Relaxed surfaces of BiZn8Si7Cu16ITe31 (Cm)

Miller indices refer to the conventional cell with roughly a = 16.9 Å, b = 16.8 Å, c = 11.9 Å, beta = 89.8°. A slab's termination, or an adsorbate's site, needn't be the most stable one. Unless it was free, the lattice is the bulk crystal's, which may come from another functional.

A (001) slab (1 Bi, 16 Cu, 1 I, 7 Si, 31 Te and 8 Zn atoms), relaxed in r2SCAN with the first 24 atoms held:
64
Lattice="12.0238 0 0 0.1169 12.0232 0 0 0 26.2724" pbc="T T F"
Te 4.559 1.424 11.845
Te 1.468 4.545 11.845
Te 7.485 4.557 11.807
Te 4.63 7.441 11.807
Te 10.621 7.42 11.839
Te 7.523 10.548 11.839
Te 10.414 1.501 11.975
Te 1.603 10.399 11.975
Cu 6.028 2.998 13.245
Cu 3.057 5.998 13.245
Cu 12.015 2.99 13.283
Cu 9.043 5.978 13.261
Cu 12.048 8.937 13.325
Cu 6.066 8.985 13.261
Cu 3.106 11.986 13.283
Cu 9.053 11.961 13.325
Te 1.538 1.523 14.702
Te 7.558 1.559 14.724
Te 4.49 4.447 14.688
Te 10.474 4.436 14.725
Te 1.632 7.542 14.724
Te 7.606 7.533 14.701
Te 4.538 10.43 14.725
Te 10.527 10.426 14.732
I 2.082 2.062 7.982
Te 7.619 1.616 8.431
Te 1.69 7.603 8.431
Te 10.508 10.407 8.388
Te 10.708 4.457 8.586
Te 7.416 7.344 8.554
Te 4.561 10.664 8.586
Te 4.693 4.647 8.669
Cu 9.616 6.532 9.527
Cu 11.514 8.281 9.477
Cu 6.625 9.552 9.527
Cu 8.393 11.433 9.477
Cu 5.528 2.368 9.621
Cu 2.422 5.505 9.621
Si 5.974 0.018 10.069
Bi 0.163 0.162 10.055
Si 0.076 5.974 10.069
Zn 3.045 3.015 10.241
Zn 9.054 8.966 10.182
Zn 9.09 3.042 10.263
Si 6.074 6.015 10.292
Zn 3.13 9.06 10.263
Si 3.037 3.008 16.22
Si 8.961 3.028 16.292
Zn 11.994 6.065 16.337
Si 3.115 8.931 16.292
Si 9.059 8.971 16.325
Zn 6.181 11.935 16.337
Zn 12.083 11.966 16.319
Zn 6.055 5.996 16.361
Te 10.23 1.383 17.799
Te 4.607 1.731 17.771
Te 7.629 4.438 17.809
Te 1.776 4.59 17.771
Te 4.512 7.586 17.809
Te 10.449 7.566 17.824
Te 1.482 10.217 17.799
Te 7.667 10.375 17.824
Cu 12.043 2.956 17.977
Cu 3.073 12.014 17.977

A (11-1) slab (2 Bi, 32 Cu, 2 I, 14 Si, 62 Te and 16 Zn atoms), relaxed in r2SCAN with the first 62 atoms held:
128
Lattice="12.0238 0 0 -0.1751 17.018 0 0 0 29.4309" pbc="T T F"
Si 3.019 2.064 11.509
Cu 8.925 6.351 11.496
Zn 2.905 10.66 11.547
Zn 8.857 10.703 11.52
Te 4.455 12.824 11.521
Te 10.446 12.861 11.529
Cu 2.882 14.86 11.526
Cu 8.868 14.886 11.524
Te 4.315 16.978 11.458
Te 10.298 17.011 11.477
Si 9.028 2.119 11.551
Te 4.542 4.134 11.55
Te 10.45 4.274 11.614
Te 4.459 8.43 11.55
Te 1.593 2.02 13.648
Cu 11.961 3.947 13.636
Te 7.417 6.365 13.578
Bi -0.001 8.318 13.566
Si 5.95 8.48 13.648
Cu 5.891 12.752 13.641
Te 7.431 14.797 13.641
Zn -0.16 16.917 13.628
Te 7.583 2.172 13.67
Cu 6.025 4.21 13.651
I 1.933 5.749 13.697
Te 7.347 10.64 13.733
Te 1.427 10.842 13.724
Cu 11.873 12.83 13.652
Te 1.457 14.806 13.663
Zn 5.871 16.986 13.653
Te 4.363 12.757 15.698
Te 10.352 12.765 15.7
Cu 3.033 2.065 15.779
Cu 9.054 2.111 15.768
Te 4.623 4.09 15.808
Te 10.566 4.189 15.758
Zn 8.966 6.386 15.788
Te 4.501 8.586 15.779
Cu 2.931 10.636 15.77
Cu 8.878 10.684 15.782
Si 2.892 14.864 15.79
Si 8.883 14.874 15.759
Te 10.322 16.994 15.789
Te 10.356 8.623 15.926
Te 4.333 16.986 15.857
Zn 3.209 6.282 16.027
Te 1.465 2.098 17.81
Te 7.483 2.086 17.809
Zn 5.96 12.685 17.827
Cu -0.151 16.988 17.826
Si -0.002 4.214 17.88
Si 6.048 4.183 17.905
Cu -0.067 8.488 17.902
Cu 5.97 8.455 17.881
Te 1.48 10.528 17.876
Te 7.499 10.518 17.917
Zn -0.091 12.725 17.883
Te 1.421 14.945 17.911
Te 7.412 14.908 17.858
Cu 5.868 16.971 17.909
Te 7.427 6.336 17.959
Te 1.41 6.371 17.977
Te 10.282 8.644 6.736
Te 4.647 0.116 7.005
Te 10.721 0.183 6.976
Te 10.647 4.468 7.218
Te 4.476 4.403 7.347
Te 4.295 8.448 7.345
Te 4.484 12.729 7.323
Te 10.597 12.829 7.283
Cu 9.305 10.715 7.805
Cu 3.546 2.153 7.933
Cu 9.644 2.252 7.887
Zn 3.329 15.06 7.911
Zn 9.411 15.132 7.917
Cu 3.251 10.632 8.042
Si 9.694 6.66 8.089
Si 3.486 6.419 8.509
Cu 11.411 8.377 9.032
Cu 5.674 17.003 9.249
Te 7.517 6.453 9.349
Te 7.32 10.638 9.346
Cu 11.643 16.938 9.259
Te 1.534 1.911 9.442
Te 7.65 1.935 9.408
Zn 6.137 4.056 9.368
Cu 5.885 8.476 9.376
Te 1.171 10.494 9.409
Si -0.112 12.726 9.423
Si 5.913 12.773 9.391
Zn -0.027 4.018 9.452
Te 1.189 6.449 9.51
Te 1.245 14.897 9.548
Te 7.274 14.945 9.498
Cu 3.215 6.247 11.048
Te 10.21 8.512 11.281
Te 10.348 16.963 19.84
Zn 9.104 2.223 19.914
Te 4.368 8.382 19.892
Te 10.368 8.454 19.937
Cu 2.952 14.761 19.944
Zn 3.018 2.184 19.998
Te 4.563 4.321 19.991
Te 10.58 4.401 19.985
Si 3.005 10.553 19.959
Si 8.995 10.624 20.012
Te 4.414 12.69 20.013
Te 10.251 12.877 20.013
Te 4.413 16.864 20.035
Cu 2.788 6.308 20.178
Cu 8.793 6.359 20.166
Cu 8.516 15.17 20.217
Si 6.634 16.735 21.219
Cu 0.26 12.537 21.394
Cu 6.556 4.07 21.524
Zn 6.485 8.212 21.501
Zn 0.434 8.327 21.534
Cu 0.528 4.292 21.553
Cu 6.361 12.574 21.564
Te 7.69 1.9 22.145
Te 1.67 10.607 22.1
Te 7.675 10.51 22.156
I 1.38 14.755 22.154
Te 1.722 2.207 22.303
Bi 11.764 0.176 22.431
Te 7.63 6.141 22.422
Te 1.642 6.317 22.461
Te 7.331 14.717 22.459

A (111) slab (2 Bi, 32 Cu, 2 I, 14 Si, 62 Te and 16 Zn atoms), relaxed in r2SCAN with the first 62 atoms held:
128
Lattice="12.0238 0 0 0.0587 16.9363 0 0 0 29.6096" pbc="T T F"
Te 7.816 0.09 11.507
Zn 3.255 6.435 11.534
Zn 9.208 6.407 11.492
Te 7.698 8.62 11.548
Cu 3.281 10.658 11.545
Cu 9.229 10.67 11.498
Cu 3.267 2.199 11.607
Cu 9.287 2.188 11.561
Te 1.698 4.23 11.568
Te 7.717 4.229 11.58
Te 1.83 12.764 11.647
Si 3.311 14.866 11.622
Si 9.32 14.907 11.567
Te 1.826 0.068 11.659
Te 7.85 12.805 11.656
Te 4.851 10.673 13.595
Te 10.706 10.82 13.558
Zn 6.279 0.079 13.711
Te 10.731 2.215 13.696
Te 4.742 2.283 13.704
Cu 0.257 4.252 13.696
Cu 6.277 4.335 13.712
Te 10.61 6.176 13.685
Si 6.3 8.542 13.707
Cu 0.284 12.796 13.687
Cu 6.32 12.776 13.72
Te 4.783 14.821 13.726
Te 10.766 14.839 13.692
Zn 0.249 0.054 13.78
Te 4.809 6.445 13.764
Bi 0.349 8.461 13.871
Te 1.829 4.344 15.739
Si 3.301 2.222 15.826
Si 9.291 2.192 15.817
Te 7.82 4.291 15.776
Cu 9.275 6.397 15.844
Te 7.767 8.478 15.823
Zn 9.316 10.689 15.795
Te 1.76 12.878 15.804
Te 7.777 12.86 15.839
Cu 3.349 14.895 15.843
Cu 9.336 14.893 15.817
Te 1.865 0.096 15.891
Te 7.839 0.074 15.9
Cu 3.5 6.253 15.945
Zn 3.559 10.928 15.899
I 2.283 8.6 16.439
Te 10.913 14.905 17.842
Cu 0.258 0.091 17.866
Cu 6.299 0.081 17.945
Te 4.771 2.137 17.934
Te 10.761 2.139 17.926
Te 10.8 6.521 17.92
Te 4.922 14.897 17.88
Zn 0.318 4.322 17.959
Zn 6.369 4.266 18
Cu 6.375 8.559 17.978
Te 10.917 10.666 17.993
Si 0.349 12.788 17.961
Si 6.399 12.813 17.992
Te 4.893 6.458 18.06
Te 4.974 10.715 18.091
Te 7.67 16.882 6.992
Te 1.809 8.609 7.058
Te 7.773 8.549 7.231
Te 1.65 12.681 7.167
I 1.731 0.057 7.282
Te 7.522 4.284 7.32
Te 1.51 4.354 7.316
Te 7.738 12.675 7.261
Si 3.125 10.667 7.555
Zn 8.745 2.009 7.914
Cu 8.8 6.367 7.928
Cu 2.804 6.463 7.894
Cu 8.79 14.865 7.914
Si 8.849 10.602 8.035
Cu 2.822 14.701 7.991
Zn 2.867 2.31 8.1
Cu 0.385 8.459 9.199
Cu 6.509 0.035 9.285
Te 4.822 6.444 9.385
Te 10.829 6.446 9.366
Cu 6.303 8.56 9.369
Te 10.847 2.135 9.533
Si 0.188 4.3 9.487
Si 6.233 4.311 9.485
Te 10.855 10.529 9.487
Te 4.765 10.622 9.472
Zn 0.296 12.836 9.466
Zn 6.262 12.861 9.511
Te 4.769 15.041 9.51
Te 10.776 14.979 9.456
Cu 0.315 0.038 9.61
Te 4.912 2.109 9.622
Te 1.797 8.608 11.313
Cu 0.303 8.552 18.328
Te 1.78 0.138 19.906
Te 7.881 0.199 19.99
Si 9.307 6.446 20.041
Te 7.967 8.625 19.97
Te 7.888 12.7 20.05
Zn 3.291 14.875 19.998
Cu 3.366 2.133 20.111
Te 1.876 4.257 20.13
Te 7.944 4.278 20.102
Si 3.317 6.399 20.128
Te 1.804 12.656 20.067
Zn 9.458 14.843 20.11
Cu 9.502 2.24 20.173
Te 1.979 8.591 20.24
Cu 9.566 10.676 20.217
Cu 3.558 10.704 20.281
Si 5.874 0.139 21.438
Cu 5.943 4.346 21.575
Cu 11.888 4.296 21.611
Zn 5.884 8.707 21.621
Cu 11.841 12.742 21.615
Cu 5.897 12.817 21.586
Zn 11.817 8.646 21.685
Te 10.589 6.384 22.195
Te 4.818 15.005 22.224
Te 4.832 2.2 22.255
Te 4.677 6.41 22.251
Te 10.741 2.226 22.377
Te 10.676 14.819 22.41
Bi 0.561 0.02 22.54
Te 10.675 10.728 22.506
Te 4.776 10.802 22.518

A (100) slab (2 Bi, 32 Cu, 2 I, 14 Si, 62 Te and 16 Zn atoms), relaxed in r2SCAN with the first 62 atoms held:
128
Lattice="11.9863 0 0 0 16.9213 0 0 0 29.5743" pbc="T T F"
Te 4.382 0 11.529
Te 10.398 4.229 11.501
Cu 3.019 6.333 11.506
Cu 8.91 6.325 11.537
Te 4.426 8.461 11.483
Cu 3.019 10.589 11.506
Cu 8.91 10.596 11.537
Te 10.398 12.692 11.501
Cu 2.938 2.111 11.592
Cu 8.932 2.126 11.615
Cu 2.938 14.81 11.592
Cu 8.932 14.795 11.615
Te 4.417 4.21 11.676
Te 4.417 12.711 11.676
Te 10.377 0 11.757
Te 1.654 6.261 13.647
Te 1.654 10.66 13.647
Zn 5.931 0 13.729
Te 1.486 2.029 13.715
Te 7.496 2.185 13.739
Si 5.953 4.235 13.731
Zn 11.967 4.223 13.697
Te 7.516 6.292 13.708
Zn 5.933 8.461 13.718
Te 7.516 10.63 13.708
Si 5.953 12.686 13.731
Zn 11.967 12.698 13.697
Te 7.496 14.736 13.739
Te 1.486 14.892 13.715
Si 11.918 0 13.774
Bi 11.749 8.461 13.801
Te 10.359 0 15.782
Cu 2.926 2.116 15.832
Te 4.39 4.218 15.773
Cu 2.947 6.331 15.841
Cu 2.947 10.591 15.841
Te 4.39 12.704 15.773
Cu 2.926 14.805 15.832
Te 4.365 0 15.914
Cu 8.927 2.139 15.864
Te 10.383 4.256 15.906
Te 4.365 8.461 15.917
Te 10.383 12.665 15.906
Cu 8.927 14.782 15.864
Cu 8.706 6.178 15.955
Cu 8.706 10.743 15.955
I 10.014 8.461 16.512
Zn 11.949 0 17.891
Si 5.909 0 17.968
Te 7.424 2.068 17.956
Te 1.489 2.201 17.957
Zn 5.835 4.195 18.009
Si 11.893 4.232 17.99
Te 1.495 6.264 17.975
Si 5.856 8.461 18.012
Te 1.495 10.657 17.975
Zn 5.835 12.726 18.009
Si 11.893 12.69 17.99
Te 1.489 14.72 17.957
Te 7.424 14.853 17.956
Te 7.342 6.365 18.091
Te 7.342 10.557 18.091
Te 10.582 8.461 6.835
Te 4.594 4.209 7.051
Te 4.594 12.713 7.051
I 10.547 0 7.294
Te 4.566 0 7.377
Te 10.549 4.295 7.35
Te 4.499 8.461 7.368
Te 10.549 12.626 7.35
Cu 3.421 2.196 7.911
Cu 3.413 6.221 7.898
Cu 9.383 6.529 7.853
Cu 9.383 10.392 7.853
Cu 3.413 10.7 7.898
Cu 3.421 14.725 7.911
Cu 9.387 2.178 7.995
Cu 9.387 14.744 7.995
Zn 11.792 8.461 9.082
Zn 5.793 4.216 9.317
Zn 5.793 12.705 9.317
Si 11.925 4.264 9.431
Te 7.435 6.362 9.438
Si 5.95 8.461 9.41
Te 7.435 10.56 9.438
Si 11.925 12.658 9.431
Si 5.936 0 9.472
Te 7.441 2.074 9.534
Te 1.47 2.184 9.487
Te 1.464 6.327 9.471
Te 1.464 10.594 9.471
Te 1.47 14.737 9.487
Te 7.441 14.847 9.534
Zn 11.953 0 9.619
Te 10.287 8.461 11.303
Zn 0.017 8.461 18.392
Te 4.324 0 19.983
Te 10.311 0 19.984
Te 10.347 4.252 20.029
Te 4.274 8.461 20.022
Te 10.347 12.67 20.029
Cu 8.874 2.101 20.08
Cu 8.874 14.82 20.08
Cu 2.845 2.141 20.166
Te 4.336 4.232 20.186
Cu 2.815 6.314 20.204
Cu 8.881 6.416 20.177
Cu 8.881 10.505 20.177
Cu 2.815 10.608 20.204
Te 4.336 12.689 20.186
Cu 2.845 14.78 20.166
Te 10.399 8.461 20.437
Zn 6.383 0 21.578
Zn 6.334 8.461 21.62
Zn 0.419 4.326 21.698
Zn 0.419 12.596 21.698
Si 5.993 4.222 22.101
Si 5.993 12.699 22.101
Te 7.559 2.216 22.314
Te 7.559 14.705 22.314
Te 1.623 2.132 22.414
Te 7.509 6.243 22.378
Te 1.546 6.503 22.427
Te 1.546 10.418 22.427
Te 7.509 10.678 22.378
Te 1.623 14.79 22.414
Bi 11.645 0 22.552
Si 11.762 8.461 22.716
